Relaxed crystal structures

Ni4Al3Si (R-3m), relaxed in r2SCAN:
{"group": "R-3m", "cell": {"a": 4.024, "c": 19.701}, "sites": [["Al", "3a", 0, 0, 0], ["Al", "6c", 0, 0, 0.2517], ["Si", "3b", 0, 0, 0.5], ["Ni", "6c", 0, 0, 0.1277], ["Ni", "6c", 0, 0, 0.379]]}

Ni4Si3As (Pm), relaxed in r2SCAN:
{"group": "Pm", "cell": {"a": 5.162, "b": 3.387, "c": 5.692, "beta": 90.02}, "sites": [["Ni", "1a", 0.008, 0, 0.185], ["Ni", "1a", 0.5122, 0, 0.2969], ["Ni", "1b", 0.5061, 0.5, 0.6908], ["Ni", "1b", 0.9907, 0.5, 0.8083], ["As", "1a", 0.1863, 0, 0.5771], ["Si", "1a", 0.6856, 0, 0.9162], ["Si", "1b", 0.3232, 0.5, 0.0737], ["Si", "1b", 0.8132, 0.5, 0.4036]]}

Ni4Al3Si (P-3m1), relaxed in r2SCAN:
{"group": "P-3m1", "cell": {"a": 3.898, "c": 7.486}, "sites": [["Si", "1a", 0, 0, 0], ["Al", "1b", 0, 0, 0.5], ["Al", "2d", "1/3", "2/3", 0.2534], ["Ni", "2d", "1/3", "2/3", 0.5874], ["Ni", "2d", "1/3", "2/3", 0.9188]]}

Ni4Al3Si (P21), relaxed in r2SCAN:
{"group": "P2_1", "cell": {"a": 9.084, "b": 4.559, "c": 4.539, "beta": 89.23}, "sites": [["Si", "2a", 0.3267, 0.154, 0.0906], ["Al", "2a", 0.829, 0.1573, 0.1024], ["Al", "2a", 0.4224, 0.8371, 0.5901], ["Al", "2a", 0.9239, 0.8555, 0.5958], ["Ni", "2a", 0.0792, 0.1508, 0.8987], ["Ni", "2a", 0.5709, 0.1344, 0.9044], ["Ni", "2a", 0.1802, 0.8639, 0.3852], ["Ni", "2a", 0.6766, 0.8408, 0.3969]]}
